Relaxed structures from a DFT study of the fcc Cu(111) / 7.5 C atoms per nm² / fcc Cu(111) junction

They can include metastable forms and reference structures, such as a clean host or a free molecule. Learned potentials proposed many of the starting structures, and made any amorphous part.

The stack (C5Cu118), relaxed in r2SCAN under constraints:
123
Lattice="8.7585 0 0 -4.3793 7.5851 0 0 0 32" pbc="T T F"
Cu 2.92 0 6.5
Cu 7.299 0 6.5
Cu 0.73 1.264 6.5
Cu 5.109 1.264 6.5
Cu -1.46 2.528 6.5
Cu 2.92 2.528 6.5
Cu 0.73 3.793 6.5
Cu 5.109 3.793 6.5
Cu -1.46 5.057 6.5
Cu 2.92 5.057 6.5
Cu -3.649 6.321 6.5
Cu 0.73 6.321 6.5
Cu 1.46 0 8.564
Cu 5.839 0 8.564
Cu -0.73 1.264 8.564
Cu 3.649 1.264 8.564
Cu 1.46 2.528 8.564
Cu 5.839 2.528 8.564
Cu -0.73 3.793 8.564
Cu 3.649 3.793 8.564
Cu -2.92 5.057 8.564
Cu 1.46 5.057 8.564
Cu -0.73 6.321 8.564
Cu 3.649 6.321 8.564
Cu 0.005 0.001 10.618
Cu 2.201 1.258 10.632
Cu 6.569 1.278 10.626
Cu 0.015 2.531 10.625
Cu 4.378 2.508 10.617
Cu -2.157 3.788 10.602
Cu 2.195 3.774 10.613
Cu -0.001 5.065 10.647
Cu 4.372 5.053 10.602
Cu -2.177 6.317 10.626
Cu 2.193 6.329 10.622
Cu 0.004 7.579 10.62
Cu 5.128 3.721 12.569
Cu 2.881 5.046 12.646
Cu 5.091 6.328 12.641
Cu 2.948 0.008 12.722
Cu 7.305 0.011 12.679
Cu 0.776 1.253 12.67
Cu 5.142 1.263 12.725
Cu -1.386 2.495 12.71
Cu 2.938 2.533 12.73
Cu 0.726 3.807 12.68
Cu 0.721 6.372 12.696
Cu -1.451 5.058 12.755
C 5.514 4.834 14.074
C 1.954 4.193 14.314
Cu 4.539 0.029 14.845
Cu 0.157 0.179 14.76
Cu 2.391 1.245 14.837
Cu 6.698 1.266 14.812
Cu 0.251 2.568 14.834
Cu 4.558 2.62 14.821
Cu 2.227 6.288 14.783
Cu -1.914 3.702 14.918
Cu 0.171 5.045 14.862
C 4.806 5.662 14.859
Cu -1.925 6.354 14.902
C 2.593 3.215 14.988
C 3.938 6.1 15.779
Cu 5.304 1.277 16.931
Cu -1.246 2.494 16.945
Cu 3.091 2.565 16.879
Cu 3.108 7.573 16.925
Cu 3.137 0.01 16.975
Cu 0.92 1.256 16.973
Cu 0.903 3.791 17.003
Cu 5.344 3.757 17.044
Cu -1.23 5.032 17.007
Cu 0.894 6.334 16.989
Cu 3.078 5.006 17.126
Cu -3.366 6.325 17.132
Cu 2.39 1.249 19.019
Cu 6.772 1.244 19.016
Cu 0.195 2.506 19.048
Cu 4.556 2.508 19.028
Cu 0.193 0.001 19.093
Cu 4.591 0.004 19.054
Cu -1.97 3.778 19.066
Cu 2.382 3.757 19.075
Cu 0.23 5.049 19.07
Cu 4.596 5.03 19.112
Cu -1.952 6.309 19.087
Cu 2.382 6.324 19.094
Cu -0.541 1.258 21.131
Cu 3.841 1.251 21.114
Cu 1.651 2.505 21.12
Cu 6.027 2.511 21.101
Cu -0.527 3.779 21.12
Cu 3.845 3.77 21.135
Cu -2.714 5.04 21.142
Cu 1.664 5.039 21.14
Cu -0.521 6.308 21.126
Cu 3.848 6.307 21.138
Cu -2.717 7.575 21.127
Cu 1.658 7.581 21.131
Cu 0.922 1.248 23.183
Cu 5.302 1.248 23.183
Cu -1.267 2.512 23.183
Cu 3.112 2.512 23.183
Cu 0.922 3.776 23.183
Cu 5.302 3.776 23.183
Cu -1.267 5.041 23.183
Cu 3.112 5.041 23.183
Cu -3.457 6.305 23.183
Cu 0.922 6.305 23.183
Cu -1.267 7.569 23.183
Cu 3.112 7.569 23.183
Cu 2.382 1.248 25.248
Cu 6.761 1.248 25.248
Cu 0.193 2.512 25.248
Cu 4.572 2.512 25.248
Cu -1.997 3.776 25.248
Cu 2.382 3.776 25.248
Cu 0.193 5.041 25.248
Cu 4.572 5.041 25.248
Cu -1.997 6.305 25.248
Cu 2.382 6.305 25.248
Cu -4.187 7.569 25.248
Cu 0.193 7.569 25.248

The stack (C5Cu118), relaxed in r2SCAN under constraints:
123
Lattice="8.7585 0 0 -4.3793 7.5851 0 0 0 32" pbc="T T F"
Cu 2.92 0 6.5
Cu 7.299 0 6.5
Cu 0.73 1.264 6.5
Cu 5.109 1.264 6.5
Cu -1.46 2.528 6.5
Cu 2.92 2.528 6.5
Cu 0.73 3.793 6.5
Cu 5.109 3.793 6.5
Cu -1.46 5.057 6.5
Cu 2.92 5.057 6.5
Cu -3.649 6.321 6.5
Cu 0.73 6.321 6.5
Cu 1.46 0 8.564
Cu 5.839 0 8.564
Cu -0.73 1.264 8.564
Cu 3.649 1.264 8.564
Cu 1.46 2.528 8.564
Cu 5.839 2.528 8.564
Cu -0.73 3.793 8.564
Cu 3.649 3.793 8.564
Cu -2.92 5.057 8.564
Cu 1.46 5.057 8.564
Cu -0.73 6.321 8.564
Cu 3.649 6.321 8.564
Cu 2.195 1.265 10.631
Cu 6.57 1.253 10.586
Cu 0.013 2.531 10.615
Cu 4.39 2.531 10.623
Cu -2.187 3.809 10.606
Cu 2.205 3.792 10.624
Cu 0.007 5.05 10.622
Cu 4.387 5.061 10.624
Cu -2.179 6.324 10.63
Cu 2.196 6.318 10.632
Cu -4.368 7.583 10.627
Cu 0.001 7.576 10.634
Cu 7.27 2.55 12.597
Cu 0.747 1.259 12.702
Cu 5.096 1.251 12.653
Cu 2.947 2.524 12.693
Cu 0.77 3.805 12.676
Cu 5.12 3.803 12.69
Cu -1.428 5.044 12.699
Cu 2.947 5.063 12.7
Cu -3.614 6.302 12.7
Cu 0.738 6.306 12.701
Cu -1.454 7.578 12.717
Cu 2.953 7.554 12.681
C 7.312 1.284 14.14
Cu 1.532 2.538 14.726
Cu 3.71 1.21 14.754
Cu 5.84 2.525 14.788
Cu -0.676 3.748 14.792
Cu 3.707 3.78 14.772
Cu -2.856 5.041 14.793
Cu 1.515 5.041 14.797
Cu -0.668 6.268 14.796
Cu 3.7 6.266 14.804
Cu -2.857 7.525 14.793
Cu 1.527 7.554 14.807
C -0.433 1.716 14.989
C 0.082 1.028 16.13
Cu 3.096 2.557 16.804
Cu 5.192 1.207 16.897
C 1.114 1.706 16.862
Cu 0.829 3.751 16.939
Cu 5.203 3.768 16.89
Cu -1.384 4.988 16.907
Cu 3.007 5.033 16.91
Cu -3.583 6.295 16.897
Cu 0.844 6.251 16.899
Cu -1.286 7.435 16.882
Cu -1.413 2.487 16.978
Cu 3.004 7.52 16.988
C 1.956 1.171 17.802
Cu 3.634 1.241 18.985
Cu 5.836 2.479 18.998
Cu -0.741 3.756 19.039
Cu 3.665 3.758 19.006
Cu 1.475 5.023 19.022
Cu 5.843 5 19.002
Cu -0.696 6.243 19.031
Cu 3.648 6.252 19.046
Cu 1.449 7.542 19.004
Cu 7.986 1.203 19.1
Cu 1.415 2.54 19.149
Cu -2.948 7.446 19.117
Cu 0.708 1.204 21.139
Cu 5.089 1.215 21.074
Cu 2.918 2.477 21.124
Cu 7.283 2.485 21.11
Cu 5.098 3.733 21.09
Cu 0.704 3.763 21.124
Cu -1.484 5.019 21.103
Cu 2.9 4.988 21.104
Cu 5.09 6.248 21.123
Cu 0.722 6.28 21.104
Cu -1.456 7.53 21.122
Cu 2.901 7.518 21.115
Cu 2.168 1.209 23.167
Cu 6.548 1.209 23.167
Cu -0.021 2.474 23.167
Cu 4.358 2.474 23.167
Cu 2.168 3.738 23.167
Cu 6.548 3.738 23.167
Cu -0.021 5.002 23.167
Cu 4.358 5.002 23.167
Cu -2.211 6.266 23.167
Cu 2.168 6.266 23.167
Cu -0.021 7.53 23.167
Cu 4.358 7.53 23.167
Cu 3.628 1.209 25.231
Cu 8.007 1.209 25.231
Cu 1.438 2.474 25.231
Cu 5.818 2.474 25.231
Cu -0.751 3.738 25.231
Cu 3.628 3.738 25.231
Cu 1.438 5.002 25.231
Cu 5.818 5.002 25.231
Cu -0.751 6.266 25.231
Cu 3.628 6.266 25.231
Cu -2.941 7.53 25.231
Cu 1.438 7.53 25.231

The stack (C5Cu118), relaxed in r2SCAN under constraints:
123
Lattice="8.7585 0 0 -4.3793 7.5851 0 0 0 32" pbc="T T F"
Cu 2.92 0 6.5
Cu 7.299 0 6.5
Cu 0.73 1.264 6.5
Cu 5.109 1.264 6.5
Cu -1.46 2.528 6.5
Cu 2.92 2.528 6.5
Cu 0.73 3.793 6.5
Cu 5.109 3.793 6.5
Cu -1.46 5.057 6.5
Cu 2.92 5.057 6.5
Cu -3.649 6.321 6.5
Cu 0.73 6.321 6.5
Cu 1.46 0 8.564
Cu 5.839 0 8.564
Cu -0.73 1.264 8.564
Cu 3.649 1.264 8.564
Cu 1.46 2.528 8.564
Cu 5.839 2.528 8.564
Cu -0.73 3.793 8.564
Cu 3.649 3.793 8.564
Cu -2.92 5.057 8.564
Cu 1.46 5.057 8.564
Cu -0.73 6.321 8.564
Cu 3.649 6.321 8.564
Cu 4.391 0.003 10.617
Cu 2.196 1.266 10.609
Cu 6.581 1.261 10.642
Cu 0.004 2.529 10.614
Cu 4.387 2.529 10.62
Cu -2.18 3.793 10.632
Cu 2.194 3.792 10.613
Cu 4.382 5.046 10.618
Cu 0.002 5.062 10.629
Cu -2.189 6.318 10.619
Cu 2.196 6.324 10.625
Cu -4.376 7.58 10.62
Cu 0.739 1.261 12.661
Cu 5.127 1.272 12.696
Cu -1.433 2.532 12.703
Cu 2.932 2.536 12.677
Cu 0.738 3.791 12.681
Cu 5.135 3.784 12.695
Cu -1.451 5.066 12.71
Cu 2.926 5.063 12.671
Cu 0.747 6.336 12.697
Cu 5.1 6.288 12.685
Cu -1.442 7.583 12.652
Cu 2.942 7.575 12.728
Cu -2.933 7.494 14.649
Cu 3.67 1.285 14.732
Cu 1.446 2.529 14.729
Cu 3.69 3.824 14.714
Cu 1.446 5.052 14.732
Cu 5.85 0.06 14.783
Cu -0.726 1.273 14.767
Cu 5.87 2.547 14.778
Cu -0.707 3.814 14.791
Cu -2.876 5.032 14.807
Cu -0.674 6.32 14.756
Cu 3.659 6.327 14.859
C 2.362 0.639 16.215
C 2.676 4.887 16.216
C 1.968 1.899 16.598
Cu 0.209 0.212 16.913
Cu 4.433 0.222 16.887
Cu 6.736 1.47 16.909
Cu 0.134 2.702 16.891
Cu 4.713 2.722 16.927
Cu -1.955 3.996 16.936
Cu 0.206 5.254 16.905
Cu 4.619 5.296 17.018
Cu -2.025 6.45 16.953
Cu 2.299 6.665 16.966
C 3.031 4.004 17.205
C 2.722 2.681 17.554
Cu 5.932 0.31 19.009
Cu -0.602 1.534 19.021
Cu 3.758 1.585 19.009
Cu -0.571 4.067 19.02
Cu -0.573 6.589 19.022
Cu 1.597 0.231 19.094
Cu 6.001 2.815 19.064
Cu 3.81 4.166 19.143
Cu -2.746 5.327 19.068
Cu 1.59 5.373 19.079
Cu 3.784 6.657 19.064
Cu 1.543 2.806 19.165
Cu 0.144 0.312 21.131
Cu 4.516 0.309 21.091
Cu 2.338 1.551 21.142
Cu 6.702 1.556 21.118
Cu 0.122 2.822 21.134
Cu 4.524 2.828 21.133
Cu -2.049 4.09 21.128
Cu 0.138 5.346 21.12
Cu 4.532 5.373 21.145
Cu -2.026 6.614 21.13
Cu 2.332 6.632 21.117
Cu 2.331 4.105 21.157
Cu 3.074 0.303 23.186
Cu 7.453 0.303 23.186
Cu 0.884 1.567 23.186
Cu 5.263 1.567 23.186
Cu -1.306 2.832 23.186
Cu 3.074 2.832 23.186
Cu 0.884 4.096 23.186
Cu 5.263 4.096 23.186
Cu -1.306 5.36 23.186
Cu 3.074 5.36 23.186
Cu -3.495 6.624 23.186
Cu 0.884 6.624 23.186
Cu 1.614 0.303 25.25
Cu 5.993 0.303 25.25
Cu -0.576 1.567 25.25
Cu 3.804 1.567 25.25
Cu 1.614 2.832 25.25
Cu 5.993 2.832 25.25
Cu -0.576 4.096 25.25
Cu 3.804 4.096 25.25
Cu -2.765 5.36 25.25
Cu 1.614 5.36 25.25
Cu -0.576 6.624 25.25
Cu 3.804 6.624 25.25

The stack (C5Cu117), relaxed in r2SCAN under constraints:
122
Lattice="8.7585 0 0 -4.3793 7.5851 0 0 0 32" pbc="T T F"
Cu 2.92 0 6.5
Cu 7.299 0 6.5
Cu 0.73 1.264 6.5
Cu 5.109 1.264 6.5
Cu -1.46 2.528 6.5
Cu 2.92 2.528 6.5
Cu 0.73 3.793 6.5
Cu 5.109 3.793 6.5
Cu -1.46 5.057 6.5
Cu 2.92 5.057 6.5
Cu -3.649 6.321 6.5
Cu 0.73 6.321 6.5
Cu 1.46 0 8.564
Cu 5.839 0 8.564
Cu -0.73 1.264 8.564
Cu 3.649 1.264 8.564
Cu 1.46 2.528 8.564
Cu 5.839 2.528 8.564
Cu -0.73 3.793 8.564
Cu 3.649 3.793 8.564
Cu -2.92 5.057 8.564
Cu 1.46 5.057 8.564
Cu -0.73 6.321 8.564
Cu 3.649 6.321 8.564
Cu 0.014 0.003 10.624
Cu 4.383 0.013 10.604
Cu 2.2 1.267 10.642
Cu 6.579 1.26 10.617
Cu 0.011 2.522 10.616
Cu 4.385 2.535 10.624
Cu -2.182 3.793 10.624
Cu 2.197 3.8 10.624
Cu 0.011 5.05 10.616
Cu 4.387 5.059 10.621
Cu -2.184 6.325 10.631
Cu 2.212 6.321 10.618
Cu 0.776 6.333 12.617
Cu 7.329 0.01 12.687
Cu 0.751 1.256 12.707
Cu 5.144 1.317 12.661
Cu -1.44 2.52 12.685
Cu 2.933 2.541 12.692
Cu 0.748 3.762 12.682
Cu 5.111 3.809 12.703
Cu -1.463 5.04 12.673
Cu 2.925 5.054 12.706
Cu 5.094 6.317 12.704
Cu -1.466 7.571 12.711
C -0.251 6.95 14.209
Cu -0.716 3.704 14.745
Cu 1.384 0.023 14.796
Cu 5.894 0.074 14.775
Cu 3.635 1.262 14.771
Cu 8.017 1.274 14.799
Cu 1.463 2.529 14.797
Cu 5.806 2.574 14.774
Cu 3.58 3.795 14.806
Cu 1.418 5.079 14.785
Cu 5.716 5.068 14.79
Cu 3.607 6.328 14.81
C -0.538 5.897 15.024
C -1.34 5.249 15.86
Cu 8.711 0.046 16.898
Cu 2.169 1.334 16.876
Cu 6.546 1.342 16.882
Cu -0.012 2.554 16.9
Cu 4.35 2.591 16.873
Cu -2.169 3.859 16.929
Cu 2.113 3.858 16.895
Cu 4.279 5.106 16.919
Cu 2.121 6.359 16.899
Cu -2.286 6.432 17.062
C 5.07 0.033 17.291
C 3.788 0.364 17.375
Cu 7.231 0.057 19.031
Cu 0.626 1.332 18.99
Cu 5.024 1.349 19.025
Cu 2.808 2.632 19.007
Cu 7.222 2.585 18.991
Cu 0.628 3.857 18.962
Cu 5.025 3.857 18.976
Cu 2.818 5.113 18.989
Cu 0.632 6.344 18.982
Cu 4.984 6.378 19.031
Cu 2.791 0.066 19.089
Cu -1.563 5.091 19.07
Cu 1.36 0.067 21.085
Cu 5.748 0.063 21.079
Cu 3.56 1.345 21.087
Cu 7.934 1.324 21.074
Cu 1.368 2.586 21.069
Cu 5.751 2.591 21.061
Cu -0.81 3.847 21.074
Cu 3.567 3.859 21.065
Cu 1.364 5.118 21.051
Cu 5.741 5.12 21.089
Cu -0.812 6.38 21.087
Cu 3.549 6.375 21.084
Cu 4.297 0.062 23.133
Cu 8.676 0.062 23.133
Cu 2.107 1.326 23.133
Cu 6.486 1.326 23.133
Cu -0.082 2.59 23.133
Cu 4.297 2.59 23.133
Cu 2.107 3.854 23.133
Cu 6.486 3.854 23.133
Cu -0.082 5.119 23.133
Cu 4.297 5.119 23.133
Cu -2.272 6.383 23.133
Cu 2.107 6.383 23.133
Cu 2.837 0.062 25.198
Cu 7.216 0.062 25.198
Cu 0.647 1.326 25.198
Cu 5.027 1.326 25.198
Cu 2.837 2.59 25.198
Cu 7.216 2.59 25.198
Cu 0.647 3.854 25.198
Cu 5.027 3.854 25.198
Cu -1.542 5.119 25.198
Cu 2.837 5.119 25.198
Cu 0.647 6.383 25.198
Cu 5.027 6.383 25.198

The stack (C5Cu117), relaxed in r2SCAN under constraints:
122
Lattice="8.7585 0 0 -4.3793 7.5851 0 0 0 32" pbc="T T F"
Cu 2.92 0 6.5
Cu 7.299 0 6.5
Cu 0.73 1.264 6.5
Cu 5.109 1.264 6.5
Cu -1.46 2.528 6.5
Cu 2.92 2.528 6.5
Cu 0.73 3.793 6.5
Cu 5.109 3.793 6.5
Cu -1.46 5.057 6.5
Cu 2.92 5.057 6.5
Cu -3.649 6.321 6.5
Cu 0.73 6.321 6.5
Cu 1.46 0 8.564
Cu 5.839 0 8.564
Cu -0.73 1.264 8.564
Cu 3.649 1.264 8.564
Cu 1.46 2.528 8.564
Cu 5.839 2.528 8.564
Cu -0.73 3.793 8.564
Cu 3.649 3.793 8.564
Cu -2.92 5.057 8.564
Cu 1.46 5.057 8.564
Cu -0.73 6.321 8.564
Cu 3.649 6.321 8.564
Cu 4.391 0.005 10.597
Cu 2.185 1.292 10.621
Cu 6.586 1.256 10.612
Cu -0.001 2.533 10.632
Cu 4.372 2.53 10.629
Cu 2.201 3.804 10.639
Cu 6.558 3.774 10.611
Cu 0.017 5.049 10.606
Cu -2.19 6.316 10.588
Cu 2.212 6.317 10.621
Cu 0.021 -0.001 10.65
Cu 4.39 5.07 10.661
Cu 2.949 0.068 12.601
Cu -1.419 4.973 12.617
Cu 0.748 6.329 12.643
Cu 0.731 1.297 12.717
Cu 5.122 1.272 12.66
Cu 2.926 2.526 12.747
Cu 7.29 2.509 12.698
Cu 0.751 3.793 12.717
Cu 5.077 3.764 12.702
Cu 2.919 5.061 12.747
Cu 2.951 7.579 12.692
Cu -3.624 6.325 12.777
C -1.871 6.297 13.932
Cu 5.869 0.041 14.664
Cu 7.984 1.278 14.803
Cu 5.77 2.505 14.759
Cu 1.421 2.596 14.822
Cu -0.785 3.739 14.786
Cu 3.562 3.774 14.823
Cu 5.714 4.929 14.844
Cu 1.353 5.121 14.806
Cu 3.62 6.325 14.841
Cu 1.388 0.166 14.861
C -1.329 6.552 15.154
C 0.034 6.553 15.57
C 0.469 7.367 16.647
Cu 8.715 0.04 16.93
Cu 6.475 1.224 16.875
Cu 2.199 1.297 16.914
Cu -0.05 2.501 16.893
Cu 4.324 2.579 16.898
Cu 6.513 3.742 16.913
Cu 2.13 3.808 16.91
Cu -0.055 4.978 16.921
Cu 4.299 5.043 16.927
Cu -2.323 6.299 16.908
Cu 2.213 6.336 16.973
C 4.108 0.667 17.439
Cu 2.901 0.038 18.961
Cu 7.296 0.046 19.036
Cu 0.701 1.318 18.999
Cu 7.264 2.545 18.979
Cu 2.849 2.629 19.035
Cu 0.677 3.845 18.99
Cu 5.072 3.854 19.013
Cu -1.509 5.077 18.987
Cu 2.884 5.106 19.015
Cu -3.671 6.369 18.995
Cu 0.7 6.373 18.98
Cu 5.071 1.355 19.052
Cu 1.441 0.054 21.049
Cu 5.813 0.055 21.072
Cu -0.755 1.318 21.075
Cu 3.613 1.321 21.081
Cu 1.422 2.584 21.069
Cu 5.821 2.588 21.07
Cu -0.761 3.843 21.063
Cu 3.626 3.845 21.075
Cu -2.943 5.115 21.072
Cu 1.426 5.116 21.063
Cu -0.759 6.372 21.051
Cu 3.629 6.369 21.077
Cu -0.018 0.053 23.126
Cu 4.362 0.053 23.126
Cu 2.172 1.317 23.126
Cu 6.551 1.317 23.126
Cu -0.018 2.581 23.126
Cu 4.361 2.581 23.126
Cu -2.207 3.845 23.126
Cu 2.172 3.845 23.126
Cu -0.018 5.11 23.126
Cu 4.362 5.11 23.126
Cu -2.207 6.374 23.126
Cu 2.172 6.374 23.126
Cu 2.902 0.053 25.19
Cu 7.281 0.053 25.19
Cu 0.712 1.317 25.19
Cu 5.091 1.317 25.19
Cu -1.478 2.581 25.19
Cu 2.902 2.581 25.19
Cu 0.712 3.845 25.19
Cu 5.091 3.845 25.19
Cu -1.478 5.11 25.19
Cu 2.902 5.11 25.19
Cu -3.667 6.374 25.19
Cu 0.712 6.374 25.19

The stack (C5Cu116), relaxed in r2SCAN under constraints:
121
Lattice="8.7585 0 0 -4.3793 7.5851 0 0 0 32" pbc="T T F"
Cu 2.92 0 6.5
Cu 7.299 0 6.5
Cu 0.73 1.264 6.5
Cu 5.109 1.264 6.5
Cu -1.46 2.528 6.5
Cu 2.92 2.528 6.5
Cu 0.73 3.793 6.5
Cu 5.109 3.793 6.5
Cu -1.46 5.057 6.5
Cu 2.92 5.057 6.5
Cu -3.649 6.321 6.5
Cu 0.73 6.321 6.5
Cu 1.46 0 8.564
Cu 5.839 0 8.564
Cu -0.73 1.264 8.564
Cu 3.649 1.264 8.564
Cu 1.46 2.528 8.564
Cu 5.839 2.528 8.564
Cu -0.73 3.793 8.564
Cu 3.649 3.793 8.564
Cu -2.92 5.057 8.564
Cu 1.46 5.057 8.564
Cu -0.73 6.321 8.564
Cu 3.649 6.321 8.564
Cu -0.001 0 10.611
Cu 4.384 0 10.638
Cu 2.203 1.264 10.625
Cu 6.578 1.271 10.614
Cu 0.009 2.53 10.623
Cu 4.393 2.528 10.626
Cu -2.183 3.799 10.624
Cu 2.196 3.787 10.624
Cu 0.013 5.057 10.626
Cu 4.388 5.055 10.622
Cu -2.176 6.321 10.625
Cu 2.198 6.314 10.614
Cu 2.982 0 12.715
Cu 7.247 0 12.665
Cu 0.727 1.281 12.66
Cu 5.116 1.281 12.702
Cu -1.454 2.532 12.69
Cu 2.967 2.54 12.697
Cu 0.754 3.777 12.699
Cu 5.133 3.809 12.699
Cu -1.413 5.046 12.697
Cu 2.925 5.054 12.689
Cu 0.737 6.305 12.702
Cu 5.106 6.305 12.66
C 0.891 -0.001 14.241
C 2.232 0 14.536
Cu 5.811 0.001 14.726
Cu 5.884 2.54 14.74
Cu 1.505 5.047 14.74
Cu -0.649 1.243 14.786
Cu 1.53 2.527 14.777
Cu -0.683 3.793 14.754
Cu 3.696 3.794 14.754
Cu -2.849 5.061 14.777
Cu 3.729 6.343 14.786
C 2.94 0.001 15.735
C 4.299 0.002 16.017
Cu 6.59 1.287 16.839
Cu 4.329 2.505 16.785
Cu 2.155 3.795 16.833
Cu 6.534 3.792 16.833
Cu -0.05 5.081 16.786
Cu 2.21 6.3 16.839
Cu 8.716 0.001 16.914
Cu -0.047 2.569 16.854
Cu 4.333 5.018 16.854
Cu 2.084 1.317 16.96
Cu -2.295 6.27 16.96
C 5.054 0.002 17.156
Cu 5.01 1.238 18.839
Cu 0.63 6.35 18.838
Cu 7.235 2.527 18.938
Cu 2.853 2.553 18.94
Cu 0.663 3.825 18.909
Cu 5.042 3.762 18.908
Cu -1.526 5.034 18.94
Cu 2.855 5.06 18.938
Cu 2.806 0.001 18.989
Cu 7.275 0.001 18.982
Cu 0.652 1.29 18.959
Cu 5.031 6.297 18.959
Cu 1.383 0.001 21.019
Cu 5.767 0.001 20.98
Cu 3.592 1.27 20.983
Cu 7.959 1.27 21.01
Cu 1.396 2.541 20.996
Cu 5.766 2.515 20.969
Cu -0.791 3.789 20.998
Cu 3.588 3.798 20.998
Cu 5.775 5.046 20.996
Cu 1.386 5.073 20.969
Cu -0.787 6.318 20.983
Cu 3.58 6.317 21.01
Cu 4.32 0.001 23.051
Cu 8.699 0.001 23.051
Cu 2.13 1.265 23.051
Cu 6.509 1.265 23.051
Cu -0.06 2.53 23.051
Cu 4.32 2.53 23.051
Cu 2.13 3.794 23.051
Cu 6.509 3.794 23.051
Cu -0.06 5.058 23.051
Cu 4.32 5.058 23.051
Cu -2.249 6.322 23.051
Cu 2.13 6.322 23.051
Cu 2.86 0.001 25.115
Cu 7.239 0.001 25.115
Cu 0.67 1.265 25.115
Cu 5.05 1.265 25.115
Cu 2.86 2.53 25.115
Cu 7.239 2.53 25.115
Cu 0.67 3.794 25.115
Cu 5.05 3.794 25.115
Cu -1.519 5.058 25.115
Cu 2.86 5.058 25.115
Cu 0.67 6.322 25.115
Cu 5.05 6.322 25.115

The stack (C5Cu119), relaxed in r2SCAN under constraints:
124
Lattice="8.7585 0 0 -4.3793 7.5851 0 0 0 32" pbc="T T F"
Cu 2.92 0 6.5
Cu 7.299 0 6.5
Cu 0.73 1.264 6.5
Cu 5.109 1.264 6.5
Cu -1.46 2.528 6.5
Cu 2.92 2.528 6.5
Cu 0.73 3.793 6.5
Cu 5.109 3.793 6.5
Cu -1.46 5.057 6.5
Cu 2.92 5.057 6.5
Cu -3.649 6.321 6.5
Cu 0.73 6.321 6.5
Cu 1.46 0 8.564
Cu 5.839 0 8.564
Cu -0.73 1.264 8.564
Cu 3.649 1.264 8.564
Cu 1.46 2.528 8.564
Cu 5.839 2.528 8.564
Cu -0.73 3.793 8.564
Cu 3.649 3.793 8.564
Cu -2.92 5.057 8.564
Cu 1.46 5.057 8.564
Cu -0.73 6.321 8.564
Cu 3.649 6.321 8.564
Cu 4.404 0.013 10.619
Cu 2.173 1.304 10.61
Cu -0.01 2.543 10.65
Cu 4.366 2.517 10.649
Cu 6.529 3.721 10.558
Cu 2.208 3.812 10.636
Cu 0.055 5.063 10.568
Cu 4.397 5.052 10.647
Cu -2.19 6.335 10.58
Cu 0.005 0.019 10.657
Cu 6.579 1.245 10.655
Cu 2.222 6.328 10.658
Cu -1.445 4.836 12.428
Cu 2.939 0.172 12.615
Cu 2.933 2.612 12.737
Cu 0.785 3.783 12.711
Cu 0.773 6.342 12.688
Cu 5.101 6.327 12.694
Cu 7.319 0.002 12.792
Cu 0.73 1.315 12.76
Cu 5.155 1.301 12.751
Cu 7.323 2.471 12.77
Cu 5.115 3.771 12.762
Cu 2.968 5.084 12.752
C -2.115 6.328 13.831
C -0.842 5.857 13.914
Cu 3.73 1.525 14.789
Cu 1.446 0.148 14.923
Cu 5.925 0.095 14.942
Cu -0.687 1.381 14.919
Cu 1.495 2.62 14.887
Cu 5.943 2.611 14.92
Cu -0.65 3.883 14.904
Cu 3.742 3.879 14.922
Cu 1.739 5.034 14.928
C 0.12 5.974 14.934
Cu 5.772 5.071 15.047
Cu 3.707 6.455 14.954
C -0.258 6.88 15.941
C 3.075 0.156 16.02
Cu 0.122 2.725 17.044
Cu 0.067 0.19 17.078
Cu 6.744 1.489 17.069
Cu 4.517 2.744 17.083
Cu 2.308 3.948 17.094
Cu -2.086 3.953 17.09
Cu 4.43 5.217 17.104
Cu 2.341 6.489 17.137
Cu 2.293 1.485 17.15
Cu 0.116 5.224 17.16
Cu -2.215 6.441 17.232
Cu 4.697 0.309 17.442
Cu 7.38 0.212 19.188
Cu 0.822 1.457 19.179
Cu -1.329 2.744 19.184
Cu 3.046 2.721 19.197
Cu 0.85 3.969 19.18
Cu 5.224 4.022 19.191
Cu -1.351 5.245 19.229
Cu 3.017 5.24 19.207
Cu -3.589 6.528 19.231
Cu 3.015 0.202 19.281
Cu 5.263 1.553 19.312
Cu 0.861 6.477 19.303
Cu 1.557 0.207 21.293
Cu 5.955 0.207 21.307
Cu -0.623 1.469 21.267
Cu 3.764 1.474 21.308
Cu 1.575 2.722 21.266
Cu 5.971 2.767 21.306
Cu -0.602 3.993 21.279
Cu 3.77 3.993 21.272
Cu 1.58 5.233 21.305
Cu -2.809 5.27 21.287
Cu -0.621 6.521 21.307
Cu 3.744 6.525 21.283
Cu 0.12 0.205 23.348
Cu 4.499 0.205 23.348
Cu 2.309 1.47 23.348
Cu 6.689 1.47 23.348
Cu 0.12 2.734 23.348
Cu 4.499 2.734 23.348
Cu -2.07 3.998 23.348
Cu 2.309 3.998 23.348
Cu 0.12 5.262 23.348
Cu 4.499 5.262 23.348
Cu -2.07 6.526 23.348
Cu 2.309 6.526 23.348
Cu 3.039 0.205 25.413
Cu 7.418 0.205 25.413
Cu 0.849 1.47 25.413
Cu 5.229 1.47 25.413
Cu -1.34 2.734 25.413
Cu 3.039 2.734 25.413
Cu 0.849 3.998 25.413
Cu 5.229 3.998 25.413
Cu -1.34 5.262 25.413
Cu 3.039 5.262 25.413
Cu -3.53 6.526 25.413
Cu 0.849 6.526 25.413
